Relaxed point defects in Ga2Se5 (C2/m)

Each is one defect in a periodic cell, named by the atoms that it adds and removes. Nearby atoms may have rearranged, and its site needn't be the most stable one. Unless it was free, the lattice is the bulk crystal's, which may come from another functional.

One Se vacancy (Ga18Se44), relaxed in r2SCAN+D4:
62
Lattice="7.1882 0 7.3915 0 -11.3423 0 11.607 17.0135 -7.4771" pbc="T T T"
Se 13.414 7.512 -4.59
Se 13.437 11.284 -4.577
Se 13.449 15.08 -4.581
Ga 10.962 3.71 -4.515
Se 7.204 5.791 -4.491
Ga 10.936 7.489 -4.514
Ga 10.956 11.269 -4.51
Se 7.236 1.972 -4.41
Se 7.23 9.594 -4.445
Ga 13.113 5.639 -3.053
Ga 13.13 13.192 -3.053
Se 10.647 1.827 -2.976
Ga 6.833 3.917 -2.965
Se 10.624 5.601 -2.982
Ga 6.846 7.683 -2.953
Se 10.619 9.387 -2.975
Ga 13.105 9.407 -3.048
Ga 6.829 0.102 -2.861
Se 14.236 5.633 -0.996
Se 14.255 9.396 -1.005
Se 14.253 13.205 -0.994
Se 1.611 -5.676 -0.903
Se 1.619 -1.893 -0.868
Se 1.575 1.893 -0.926
Se 7.855 7.565 -0.856
Se 7.859 3.771 -0.849
Se 7.837 -0.075 -0.718
Se 6.137 -5.253 -0.053
Se 12.59 0.31 -0.063
Se 6.161 2.268 -0.069
Se 12.568 4.095 -0.059
Se 12.575 7.871 -0.058
Se 18.677 9.104 -0.118
Se 18.716 12.887 -0.101
Se 18.707 16.665 -0.102
Se 5.919 -1.128 0.297
Se 4.449 -7.606 0.795
Se 10.894 -1.902 0.814
Se 10.903 1.859 0.827
Se 17.035 3.773 0.815
Se 10.865 5.65 0.799
Se 17.012 7.56 0.809
Se 17.03 11.349 0.818
Se 4.41 -3.835 0.902
Ga 6.02 -0.174 2.496
Ga 5.631 -7.591 2.823
Se 8.123 3.732 2.846
Se 8.111 -3.862 2.867
Ga 5.619 -3.838 2.905
Ga 11.938 -1.765 2.912
Se 8.445 -0.074 2.937
Ga 11.941 1.982 2.93
Ga 11.909 5.792 2.895
Se 5.314 -9.684 4.056
Se 5.353 -1.833 4.257
Ga 7.773 1.808 4.343
Se 5.27 -5.762 4.415
Ga 7.751 -5.753 4.396
Se 11.54 -3.663 4.415
Ga 7.82 -1.966 4.394
Se 11.54 3.894 4.414
Se 11.557 0.1 4.471

One interstitial H atom (Ga16HSe40, charge +1), loosely relaxed in r2SCAN+rVV10:
57
Lattice="5.3023 -7.5619 -7.4072 -5.3023 -7.5619 7.4072 -12.459 0 0.0406" pbc="T T T"
Se -2.734 -7.564 -6.435
Se 0.921 -7.558 -4.459
Ga -7.774 -9.459 -4.436
Se -5.28 -9.458 -4.443
Ga -1.547 -7.559 -4.371
Ga -7.8 -5.678 -4.434
Se -5.308 -5.675 -4.445
Ga -5.648 -3.781 -2.964
Se -8.138 -11.349 -2.908
Ga -5.666 -11.346 -2.948
Se -1.906 -9.476 -2.906
Ga 0.593 -9.454 -2.921
Se -8.144 -7.57 -2.905
Ga -5.665 -7.572 -2.927
Ga 0.596 -5.667 -2.919
Se -1.91 -5.648 -2.904
Se -8.117 -3.778 -2.907
Se -4.557 -7.574 -0.851
Se -4.518 -3.766 -0.867
Se -10.795 -13.229 -0.823
Se -4.573 -11.36 -0.838
Se -10.784 -9.452 -0.806
Se -10.781 -5.671 -0.804
Se -10.785 -1.889 -0.809
Se -6.008 -2.067 -0.111
Se -6.115 -13.164 -0.032
Se -0.012 -11.339 0.004
Se -6.222 -9.438 0.014
Se -0.005 -7.56 -0.002
Se -0.006 -3.776 0.001
Se -6.316 -5.776 0.062
Se -1.695 -13.233 0.842
Se -1.686 -1.887 0.847
Se -7.886 -11.322 0.875
Se -1.688 -9.452 0.852
Se -7.897 -7.559 0.874
Se -1.688 -5.672 0.85
Se -7.87 -3.791 0.854
H -8.605 -13.812 1.219
Se -4.333 -7.563 2.939
Se -4.325 -3.77 2.948
Ga -6.808 -11.332 2.962
Se -4.33 -11.348 2.957
Ga -13.061 -9.446 2.967
Se -10.563 -9.446 2.951
Ga -6.807 -7.563 2.985
Ga -13.066 -5.676 2.968
Se -10.572 -5.672 2.956
Ga -6.807 -3.782 2.95
Se -7.191 -9.449 4.485
Ga -4.698 -9.449 4.475
Se -13.421 -7.563 4.502
Ga -10.943 -7.559 4.477
Se -7.193 -5.663 4.475
Ga -4.701 -5.667 4.458
Se -9.804 -7.545 6.533
Se -5.31 -7.561 7.403

One interstitial H atom (Ga16HSe40, charge -1), loosely relaxed in r2SCAN+rVV10:
57
Lattice="5.3023 -7.5619 -7.4072 -5.3023 -7.5619 7.4072 -12.459 0 0.0406" pbc="T T T"
Se -2.552 -7.581 -6.532
Ga -7.749 -9.42 -4.361
Se -5.274 -9.401 -4.377
Ga -1.537 -7.547 -4.448
Se 0.963 -7.55 -4.436
Ga -7.755 -5.655 -4.339
Se -5.281 -5.665 -4.348
Se -8.116 -11.328 -2.861
Ga -5.613 -11.321 -2.877
Se -1.907 -9.429 -2.896
Ga 0.568 -9.437 -2.925
Se -1.889 -5.671 -2.888
Ga 0.589 -5.669 -2.906
Ga -5.597 -3.725 -2.867
Se -8.159 -7.549 -2.836
Ga -5.665 -7.541 -2.797
Se -8.11 -3.773 -2.792
Se -4.171 -3.367 -1.067
Se -10.829 -13.224 -0.838
Se -4.519 -11.38 -0.835
Se -10.841 -9.447 -0.797
Se -10.803 -5.684 -0.778
Se -10.784 -1.84 -0.823
Se -4.669 -7.583 -0.701
H -5.266 -4.794 -0.099
Se -5.912 -1.795 -0.115
Se -6.211 -13.199 0.041
Se -12.423 -7.55 0.039
Se -0.139 -11.334 0.085
Se -6.432 -9.444 0.12
Se -0.081 -3.748 0.062
Se -6.441 -5.706 0.197
Se -1.689 -13.218 0.945
Se -7.912 -11.489 0.933
Se -1.729 -9.462 0.924
Se -1.7 -5.621 0.879
Se -7.828 -3.675 0.854
Se -1.664 -1.876 0.92
Se -8.256 -8.06 1.023
Ga -6.832 -7.535 2.792
Se -10.688 -9.444 2.949
Se -4.312 -7.529 2.888
Se -10.596 -5.621 2.932
Ga -6.827 -3.725 2.948
Se -4.314 -11.362 2.965
Ga -6.813 -11.32 3.006
Ga -13.073 -5.635 2.999
Se -4.333 -3.746 2.953
Ga -13.127 -9.443 3.066
Ga -4.664 -9.416 4.429
Ga -10.934 -7.522 4.442
Se -7.205 -5.676 4.38
Ga -4.734 -5.663 4.431
Se -7.09 -9.388 4.453
Se -13.428 -7.509 4.546
Se -9.766 -7.453 6.481
Se -17.684 -7.54 7.427

One interstitial H atom (Ga16HSe40, atomic moments summing to 0.7 μB), loosely relaxed in r2SCAN+rVV10:
57
Lattice="5.3023 -7.5619 -7.4072 -5.3023 -7.5619 7.4072 -12.459 0 0.0406" pbc="T T T"
Se -2.574 -7.574 -6.531
Ga -7.761 -9.427 -4.38
Se -5.276 -9.415 -4.396
Ga -1.523 -7.555 -4.431
Se 0.962 -7.557 -4.445
Ga -7.749 -5.661 -4.369
Se -5.263 -5.665 -4.365
Se -8.127 -11.325 -2.864
Ga -5.638 -11.32 -2.9
Ga 0.583 -9.452 -2.926
Se -1.901 -9.447 -2.911
Se -8.151 -7.548 -2.855
Se -1.891 -5.687 -2.886
Ga 0.596 -5.675 -2.906
Ga -5.604 -3.725 -2.907
Ga -5.663 -7.553 -2.831
Se -8.086 -3.76 -2.836
Se -4.271 -3.452 -0.975
Se -10.808 -13.232 -0.821
Se -4.558 -11.357 -0.819
Se -10.812 -9.436 -0.799
Se -10.793 -5.681 -0.781
Se -10.778 -1.856 -0.79
Se -4.638 -7.588 -0.736
H -5.14 -4.633 -0.257
Se -12.399 -15.108 0.032
Se -6.234 -13.163 0.041
Se -12.421 -7.554 0.033
Se -6.143 -1.74 -0.011
Se -0.094 -11.336 0.062
Se -6.281 -9.465 0.073
Se -6.438 -5.716 0.129
Se -0.068 -3.761 0.06
Se -1.682 -13.212 0.919
Se -7.925 -11.399 0.941
Se -1.708 -9.461 0.893
Se -1.698 -5.635 0.873
Se -7.891 -3.741 0.864
Se -1.674 -1.883 0.903
Se -8.11 -7.87 0.991
Se -10.61 -9.427 2.943
Ga -6.843 -7.575 2.939
Se -4.351 -7.561 2.935
Se -10.589 -5.624 2.942
Ga -6.829 -3.755 2.945
Se -4.342 -3.772 2.949
Ga -6.824 -11.34 3.017
Se -4.334 -11.349 2.978
Ga -13.087 -9.435 3.016
Ga -13.076 -5.634 2.992
Se -7.216 -5.668 4.44
Se -7.153 -9.438 4.523
Ga -4.685 -9.441 4.486
Se -13.426 -7.525 4.52
Ga -10.939 -7.518 4.454
Ga -4.73 -5.669 4.46
Se -9.839 -7.49 6.535

One interstitial F atom (FGa16Se40, charge -1), relaxed in r2SCAN+rVV10:
57
Lattice="5.3023 -7.5619 -7.4072 -5.3023 -7.5619 7.4072 -12.459 0 0.0406" pbc="T T T"
Se -2.567 -7.511 -6.549
Se -5.184 -9.412 -4.462
Se -5.25 -5.665 -4.461
Ga -7.673 -9.459 -4.411
Se 0.941 -7.553 -4.444
Ga -1.542 -7.549 -4.44
Ga -7.743 -5.665 -4.446
Ga 0.52 -9.459 -2.954
Ga -5.482 -11.34 -2.932
Se -1.968 -9.412 -2.904
Se -8.094 -7.552 -2.923
Ga -5.611 -7.549 -2.926
Se -1.902 -5.665 -2.904
Ga 0.591 -5.666 -2.921
Se -8.096 -3.773 -2.932
Ga -5.613 -3.782 -2.928
Se -7.91 -11.236 -2.769
Se -10.791 -9.557 -0.877
Se -10.79 -1.788 -0.872
Se -10.928 -13.224 -0.838
Se -4.468 -11.298 -0.807
Se -4.588 -7.511 -0.816
Se -10.725 -5.673 -0.846
Se -4.594 -3.811 -0.816
Se -0.04 -15.054 -0.026
Se -6.132 -13.228 0.011
Se -0.038 -11.311 -0.027
Se -6.227 -9.447 0.015
Se -6.324 -5.666 0.031
Se -6.232 -1.883 0.021
Se -12.419 -7.492 0.067
Se -12.417 -3.747 0.065
Se -7.982 -7.602 0.846
Se -7.987 -3.735 0.848
Se -1.733 -13.235 0.889
Se -7.862 -11.373 0.857
Se -1.666 -9.35 0.912
Se -1.527 -5.663 0.878
Se -1.663 -1.994 0.919
Se -4.536 -7.644 2.819
Se -4.548 -3.674 2.812
Se -10.491 -9.48 2.944
Ga -6.843 -11.345 2.968
Se -4.36 -11.335 2.973
Ga -12.98 -9.422 2.989
Ga -6.97 -7.559 2.972
Se -10.549 -5.671 2.97
Ga -6.975 -3.779 2.974
Ga -13.215 -5.656 3.189
F -2.65 -5.643 3.703
Ga -4.545 -5.657 4.26
Se -7.268 -9.482 4.504
Ga -4.779 -9.422 4.459
Ga -10.791 -7.558 4.477
Se -7.21 -5.672 4.48
Se -13.224 -7.644 4.629
Se -9.775 -7.6 6.601

One interstitial F atom (FGa16Se40, charge +1), relaxed in r2SCAN+rVV10:
57
Lattice="5.3023 -7.5619 -7.4072 -5.3023 -7.5619 7.4072 -12.459 0 0.0406" pbc="T T T"
Se -2.634 -7.523 -6.526
F 3.853 -8.294 -5.849
Se 0.92 -7.573 -4.562
Ga -7.862 -9.48 -4.512
Se -5.354 -9.488 -4.524
Se -5.251 -5.675 -4.463
Ga -1.561 -7.53 -4.446
Ga -7.729 -5.707 -4.369
Ga 0.677 -5.657 -3.067
Ga 0.543 -9.415 -3.01
Ga -5.638 -7.605 -2.967
Ga -5.652 -3.79 -2.953
Ga -5.667 -11.31 -2.898
Se -1.933 -9.41 -2.901
Se -8.092 -7.599 -2.883
Se -1.798 -5.649 -2.876
Se -8.134 -3.767 -2.938
Se -8.151 -11.314 -2.782
Se -10.372 -5.821 -1.116
Se -10.748 -13.216 -0.923
Se -10.715 -9.358 -0.908
Se -4.587 -7.548 -0.865
Se -4.631 -3.784 -0.855
Se -10.696 -1.928 -0.894
Se -4.557 -11.302 -0.837
Se -11.945 -7.443 -0.22
Se -12.022 -3.769 -0.191
Se -12.325 -14.698 -0.01
Se -6.258 -13.272 0.041
Se -6.22 -9.48 0.022
Se -6.295 -5.717 0.013
Se -6.264 -1.938 0.003
Se -0.212 -11.146 0.116
Se -1.604 -13.109 0.827
Se -7.91 -11.343 0.894
Se -1.687 -9.407 0.854
Se -7.94 -7.567 0.897
Se -7.959 -3.773 0.877
Se -1.773 -3.123 0.892
Se -1.827 -5.491 1.037
Se -4.329 -11.299 2.865
Se -4.366 -7.532 2.872
Se -4.432 -3.734 2.9
Ga -6.821 -11.334 2.969
Ga -13.041 -9.414 2.98
Se -10.565 -9.438 2.958
Ga -6.862 -7.561 2.968
Se -10.616 -5.656 2.999
Ga -6.92 -3.756 2.975
Ga -13.091 -5.633 3.129
Ga -4.681 -9.413 4.394
Ga -4.738 -5.635 4.376
Se -7.152 -9.447 4.513
Se -13.432 -7.581 4.547
Ga -10.922 -7.565 4.515
Se -7.212 -5.662 4.499
Se -9.857 -7.584 6.596

One interstitial F atom (FGa16Se40, atomic moments summing to 0.7 μB), loosely relaxed in r2SCAN+rVV10:
57
Lattice="5.3023 -7.5619 -7.4072 -5.3023 -7.5619 7.4072 -12.459 0 0.0406" pbc="T T T"
Se -7.186 -7.565 -7.322
Se -2.556 -7.569 -6.546
Se -5.281 -9.47 -4.479
Ga -7.81 -5.671 -4.46
Se -5.312 -5.671 -4.515
Ga -7.783 -9.495 -4.435
Ga -1.501 -7.584 -4.44
Se 0.979 -7.549 -4.387
Se -1.88 -9.531 -3.038
Ga -5.658 -7.57 -3.009
Ga -5.658 -3.772 -3.009
Se -8.071 -11.345 -2.854
Ga -5.596 -11.344 -2.922
Se -8.144 -7.575 -2.944
Se -1.925 -5.669 -2.945
Ga 0.558 -5.668 -2.887
Se -8.144 -3.766 -2.944
Ga 0.576 -9.419 -2.829
Se -4.655 -7.449 -0.886
Se -4.658 -3.889 -0.885
Se -4.504 -11.328 -0.844
Se -10.78 -13.232 -0.681
Se -10.821 -9.406 -0.698
Se -10.84 -5.669 -0.75
Se -10.821 -1.933 -0.7
Se -6.525 -5.677 -0.454
Se -6.119 -13.239 -0.019
Se -6.264 -9.484 0.026
Se -6.266 -1.868 0.026
Se -12.488 -11.336 0.085
Se -0.077 -7.541 0.067
Se -0.077 -3.795 0.067
Se -1.742 -13.233 0.843
Se -7.904 -7.579 0.839
Se -7.906 -3.759 0.84
Se -7.858 -11.332 0.861
Se -1.741 -9.446 0.873
Se -1.762 -5.67 0.944
Se -1.742 -1.891 0.873
F -5.707 -5.67 1.967
Ga -6.579 -7.351 2.829
Ga -6.58 -3.991 2.829
Se -10.583 -9.434 2.928
Ga -6.803 -11.316 2.968
Se -4.324 -11.349 3.019
Ga -13.085 -9.408 2.973
Ga -13.049 -5.671 3.017
Se -10.553 -5.671 2.959
Se -4.124 -7.64 3.144
Se -4.125 -3.7 3.146
Se -7.184 -9.37 4.37
Ga -10.898 -7.561 4.485
Ga -4.727 -9.48 4.577
Se -13.373 -7.557 4.554
Se -7.117 -5.671 4.56
Ga -4.622 -5.67 4.557
Se -9.804 -7.573 6.562

One interstitial Cl atom (ClGa16Se40, charge -1), loosely relaxed in r2SCAN+rVV10:
57
Lattice="5.3023 -7.5619 -7.4072 -5.3023 -7.5619 7.4072 -12.459 0 0.0406" pbc="T T T"
Se 5.216 -7.578 -7.317
Se -2.624 -7.546 -6.523
Se -5.295 -9.461 -4.505
Se -5.33 -5.67 -4.52
Ga -7.772 -9.489 -4.397
Ga -1.543 -7.614 -4.449
Se 0.949 -7.535 -4.366
Ga -7.803 -5.671 -4.391
Se -1.871 -9.591 -3.114
Ga -5.537 -11.347 -2.957
Ga -5.601 -7.552 -2.994
Se -2.008 -5.672 -2.975
Ga -5.602 -3.789 -2.993
Se -8.103 -7.587 -2.885
Ga 0.455 -5.671 -2.888
Se -8.104 -3.754 -2.885
Se -8.011 -11.328 -2.794
Ga 0.542 -9.394 -2.785
Se -4.306 -7.632 -1.064
Se -4.305 -3.709 -1.065
Se -4.39 -11.344 -0.905
Se -11.045 -5.671 -0.714
Se -10.804 -13.234 -0.607
Se -10.899 -9.355 -0.643
Se -10.898 -1.984 -0.643
Se -7.78 -5.671 -0.281
Se -5.655 -9.407 -0.245
Se -5.654 -1.934 -0.246
Se -0.09 -11.319 0.09
Se -0.204 -7.522 0.118
Se -0.206 -3.813 0.12
Se -6.571 -13.234 0.205
Se -1.76 -13.231 0.917
Se -7.927 -11.358 0.884
Se -1.821 -9.503 0.97
Se -8.141 -7.597 1.009
Se -8.14 -3.743 1.008
Se -1.821 -1.84 0.97
Se -1.844 -5.669 1.051
Cl -5.274 -5.67 1.36
Ga -6.413 -7.378 2.667
Ga -6.414 -3.963 2.667
Se -10.597 -9.441 2.903
Se -10.574 -5.67 2.915
Se -4.353 -11.368 3.042
Ga -6.846 -11.291 2.958
Ga -13.074 -9.413 3.011
Ga -13.052 -5.67 3.089
Se -4.002 -7.676 3.273
Se -4.003 -3.665 3.274
Se -7.172 -9.313 4.293
Se -7.012 -5.671 4.377
Ga -10.839 -7.555 4.452
Ga -4.759 -9.509 4.623
Se -13.313 -7.574 4.613
Ga -4.569 -5.671 4.617
Se -9.691 -7.558 6.502

One interstitial Cl atom (ClGa16Se40, charge +1), loosely relaxed in r2SCAN+rVV10:
57
Lattice="5.3023 -7.5619 -7.4072 -5.3023 -7.5619 7.4072 -12.459 0 0.0406" pbc="T T T"
Cl 3.271 -8.25 -6.652
Se -2.742 -7.539 -6.451
Se 0.801 -7.488 -4.564
Ga -7.796 -9.722 -4.477
Ga -7.674 -5.677 -4.541
Se -5.32 -9.545 -4.449
Ga -1.654 -7.475 -4.371
Se -5.216 -5.701 -4.412
Se -8.21 -7.656 -3.191
Ga 0.541 -9.344 -3.013
Ga -5.729 -7.631 -2.956
Ga 0.615 -5.604 -3.043
Se -8.137 -3.827 -3.005
Ga -5.649 -3.811 -2.901
Ga -5.629 -11.382 -2.823
Se -1.934 -9.386 -2.842
Se -1.858 -5.585 -2.808
Se -8.122 -11.418 -2.727
Se -10.388 -5.718 -1.128
Se -10.589 -13.157 -0.975
Se -10.608 -9.233 -0.991
Se -10.653 -1.895 -0.919
Se -4.709 -7.552 -0.845
Se -4.689 -3.758 -0.777
Se -4.64 -11.321 -0.713
Se -11.985 -7.427 -0.152
Se -11.957 -3.804 -0.184
Se -12.221 -14.678 -0.116
Se -12.346 -11.085 0.032
Se -6.373 -5.676 0.047
Se -6.371 -13.238 0.088
Se -6.362 -9.45 0.074
Se -6.378 -1.887 0.074
Se -1.442 -12.937 0.652
Se -1.481 -9.359 0.751
Se -1.741 -3.127 0.927
Se -8.018 -11.297 1
Se -8.013 -7.536 0.961
Se -1.63 -5.648 1.006
Se -8.026 -3.77 0.959
Se -4.379 -11.259 2.873
Ga -13 -9.456 2.95
Se -4.373 -7.5 2.869
Se -4.437 -3.68 2.9
Ga -6.868 -11.269 3.036
Se -10.527 -9.465 3.012
Ga -6.862 -7.518 3.004
Ga -6.918 -3.713 3.02
Ga -13.051 -5.72 3.145
Se -10.575 -5.698 3.056
Ga -4.688 -9.372 4.408
Ga -4.684 -5.592 4.377
Se -13.479 -7.662 4.531
Ga -10.983 -7.607 4.536
Se -7.162 -5.62 4.54
Se -7.159 -9.382 4.577
Se -10.027 -7.525 6.649

One interstitial Cl atom (ClGa16Se40, atomic moments summing to 0.6 μB), loosely relaxed in r2SCAN+rVV10:
57
Lattice="5.3023 -7.5619 -7.4072 -5.3023 -7.5619 7.4072 -12.459 0 0.0406" pbc="T T T"
Cl 3.734 -8.331 -6.518
Se -2.673 -7.463 -6.479
Ga -7.822 -9.583 -4.675
Se -5.318 -9.491 -4.583
Se 0.873 -7.537 -4.558
Ga -7.822 -5.685 -4.491
Se -5.329 -5.644 -4.52
Ga -1.587 -7.51 -4.403
Se -8.151 -7.663 -3.079
Ga -5.711 -7.59 -3.051
Ga 0.683 -5.61 -3.063
Ga 0.555 -9.412 -3.02
Se -8.172 -3.777 -2.958
Ga -5.699 -3.783 -2.988
Ga -5.634 -11.3 -2.939
Se -1.94 -9.389 -2.877
Se -8.103 -11.281 -2.836
Se -1.802 -5.632 -2.828
Se -10.219 -5.832 -1.229
Se -10.442 -12.802 -1.092
Se -10.676 -9.453 -0.974
Se -4.656 -7.53 -0.943
Se -4.675 -3.735 -0.883
Se -4.586 -11.24 -0.843
Se -10.826 -2.082 -0.738
Se -11.682 -14.602 -0.301
Se -11.741 -7.453 -0.287
Se -12.014 -4.089 -0.167
Se -6.178 -9.452 -0.012
Se -6.226 -1.923 -0.026
Se -6.363 -13.236 0.129
Se -6.416 -5.706 0.053
Se -0.576 -11.092 0.252
Se -1.883 -12.933 0.88
Se -8.001 -3.785 0.906
Se -1.761 -3.443 0.879
Se -7.919 -11.3 0.966
Se -1.78 -9.132 0.954
Se -7.947 -7.512 0.98
Se -1.789 -5.847 1.13
Se -4.491 -3.692 2.81
Se -4.396 -11.201 2.933
Ga -13.112 -9.369 3.036
Se -10.627 -9.409 2.956
Se -4.376 -7.527 3.019
Se -10.613 -5.694 3.033
Ga -6.944 -3.73 2.997
Ga -6.851 -11.273 3.056
Ga -6.868 -7.51 3.066
Ga -13.101 -5.714 3.229
Ga -4.671 -5.54 4.406
Se -7.255 -9.393 4.597
Ga -4.774 -9.375 4.567
Ga -10.942 -7.575 4.567
Se -7.159 -5.595 4.581
Se -13.425 -7.601 4.71
Se -9.898 -7.574 6.651

One interstitial Cu atom (CuGa16Se40, charge +1), loosely relaxed in r2SCAN+rVV10:
57
Lattice="5.3023 -7.5619 -7.4072 -5.3023 -7.5619 7.4072 -12.459 0 0.0406" pbc="T T T"
Se -2.677 -7.561 -6.468
Se -5.353 -9.451 -4.499
Se 0.96 -7.584 -4.458
Se -5.264 -5.687 -4.461
Ga -7.863 -9.454 -4.409
Ga -1.517 -7.546 -4.416
Ga -7.751 -5.662 -4.423
Ga -5.66 -11.318 -2.963
Ga -5.66 -7.583 -2.963
Ga 0.608 -5.662 -2.95
Se -8.138 -11.363 -2.885
Se -1.909 -9.451 -2.913
Ga 0.585 -9.453 -2.9
Se -8.14 -7.544 -2.884
Se -1.865 -5.668 -2.917
Se -8.076 -3.784 -2.875
Ga -5.586 -3.78 -2.93
Se -4.316 -3.985 -0.963
Se -4.536 -11.329 -0.872
Se -4.538 -7.575 -0.872
Se -10.808 -13.265 -0.793
Se -10.782 -9.453 -0.795
Se -10.806 -5.64 -0.798
Se -10.787 -1.893 -0.802
Se -5.952 -13.136 -0.108
Se -5.956 -5.773 -0.103
Se 0.009 -15.069 -0.019
Se -0.034 -11.32 0.027
Se -0.045 -7.591 0.029
Se 0.019 -3.844 -0.025
Se -6.401 -9.457 0.119
Se -6.697 -1.891 0.198
Cu -4.209 -1.894 0.18
Se -1.689 -13.213 0.869
Se -7.886 -11.345 0.875
Se -1.676 -9.452 0.887
Se -7.885 -7.564 0.875
Se -1.69 -5.695 0.868
Se -7.978 -3.779 0.941
Se -1.772 -1.891 0.858
Se -4.308 -11.335 2.947
Se -4.31 -7.57 2.949
Se -10.565 -5.655 2.949
Ga -6.798 -11.349 2.959
Ga -13.037 -9.452 3.02
Se -10.55 -9.453 2.959
Ga -6.798 -7.559 2.96
Ga -13.052 -5.681 2.982
Ga -6.821 -3.799 2.997
Se -4.343 -3.763 2.953
Se -7.176 -9.455 4.469
Ga -4.689 -9.455 4.482
Se -13.378 -7.558 4.533
Ga -10.889 -7.563 4.478
Se -7.169 -5.678 4.492
Ga -4.695 -5.685 4.461
Se -9.62 -7.364 6.445

One interstitial Cu atom (CuGa16Se40, charge +3), loosely relaxed in r2SCAN+rVV10:
57
Lattice="5.3023 -7.5619 -7.4072 -5.3023 -7.5619 7.4072 -12.459 0 0.0406" pbc="T T T"
Se -2.567 -7.593 -6.469
Ga -7.868 -9.454 -4.374
Se -5.353 -9.452 -4.447
Se 0.996 -7.593 -4.386
Ga -7.721 -5.654 -4.375
Se -5.233 -5.673 -4.383
Ga -1.485 -7.557 -4.35
Se -8.15 -11.366 -2.867
Ga -5.659 -11.333 -2.919
Se -1.892 -9.454 -2.863
Ga -5.658 -7.577 -2.912
Se -8.148 -7.548 -2.861
Se -1.855 -5.666 -2.893
Ga 0.631 -5.637 -2.903
Ga 0.61 -9.454 -2.83
Se -8.072 -3.789 -2.833
Ga -5.584 -3.775 -2.845
Se -4.547 -11.328 -0.805
Se -4.547 -7.581 -0.802
Se -4.324 -3.993 -0.843
Se -10.787 -1.91 -0.771
Se -10.798 -13.294 -0.726
Se -10.727 -9.478 -0.729
Se -10.777 -5.604 -0.73
Se -0.08 -15.006 -0.051
Se 0.031 -3.83 -0.109
Se -6.043 -13.116 -0.008
Se -6.037 -5.784 -0.008
Se -12.375 -11.27 0.133
Se -6.589 -1.892 0.077
Se -6.29 -9.453 0.157
Se -12.454 -7.577 0.171
Cu -4.202 -1.898 0.458
Se -1.765 -1.889 0.843
Se -1.647 -13.207 0.897
Se -7.877 -11.346 0.884
Se -1.609 -9.444 0.917
Se -7.875 -7.563 0.881
Se -1.635 -5.728 0.884
Se -7.873 -3.751 0.935
Ga -6.788 -11.338 2.983
Se -4.299 -11.34 2.977
Ga -6.789 -7.569 2.982
Se -4.3 -7.566 2.976
Ga -13.024 -5.693 3.025
Se -10.535 -5.678 3.024
Se -4.31 -3.753 3.012
Ga -12.993 -9.454 3.07
Se -10.512 -9.454 3.051
Ga -6.791 -3.786 3.052
Se -7.174 -9.454 4.497
Ga -4.687 -9.45 4.502
Se -7.164 -5.676 4.507
Ga -4.678 -5.707 4.501
Se -13.377 -7.556 4.576
Ga -10.888 -7.573 4.567
Se -9.635 -7.361 6.569

One interstitial Cu atom (CuGa16Se40, charge -1), relaxed in r2SCAN+rVV10:
57
Lattice="5.3023 -7.5619 -7.4072 -5.3023 -7.5619 7.4072 -12.459 0 0.0406" pbc="T T T"
Se 5.251 -7.566 -7.359
Se -2.462 -7.423 -6.546
Se -5.29 -9.406 -4.397
Ga -1.497 -7.543 -4.421
Se 1.001 -7.543 -4.404
Se -5.289 -5.669 -4.371
Ga -7.755 -9.441 -4.317
Ga -7.762 -5.671 -4.312
Ga -5.553 -11.352 -2.916
Ga 0.591 -9.452 -2.917
Se -1.862 -9.423 -2.891
Se -1.9 -5.67 -2.881
Ga 0.581 -5.67 -2.881
Se -8.059 -11.354 -2.807
Se -8.117 -7.562 -2.783
Ga -5.623 -7.55 -2.818
Se -8.119 -3.778 -2.781
Ga -5.625 -3.792 -2.813
Se -4.319 -11.423 -0.944
Se -10.881 -13.23 -0.826
Se -10.842 -9.474 -0.766
Se -4.417 -7.661 -0.822
Se -4.416 -3.681 -0.819
Se -10.837 -1.847 -0.767
Se -10.842 -5.672 -0.747
Cu -5.453 -5.672 -0.224
Se -6.044 -13.23 0.035
Se -5.997 -9.547 -0.014
Se -6.001 -1.796 -0.013
Se -0.091 -11.364 0.072
Se -12.487 -7.583 0.093
Se -0.06 -3.788 0.081
Se -7.618 -5.673 0.522
Se -7.765 -11.479 0.864
Se -7.941 -8.171 0.902
Se -1.7 -5.661 0.946
Se -7.942 -3.174 0.899
Se -1.717 -13.225 0.984
Se -1.706 -9.453 0.981
Se -1.704 -1.887 0.978
Ga -6.834 -7.621 2.891
Se -4.338 -7.565 2.936
Se -10.585 -5.67 2.921
Se -4.34 -3.772 2.939
Ga -6.836 -3.714 2.892
Ga -6.796 -11.357 2.988
Se -4.299 -11.355 3.008
Se -10.593 -9.5 3.014
Ga -13.057 -9.461 3.092
Ga -13.046 -5.671 3.055
Se -7.245 -5.668 4.331
Ga -4.771 -5.67 4.437
Se -7.161 -9.476 4.516
Ga -4.709 -9.447 4.492
Ga -10.856 -7.551 4.491
Se -13.362 -7.547 4.6
Se -9.624 -7.478 6.464
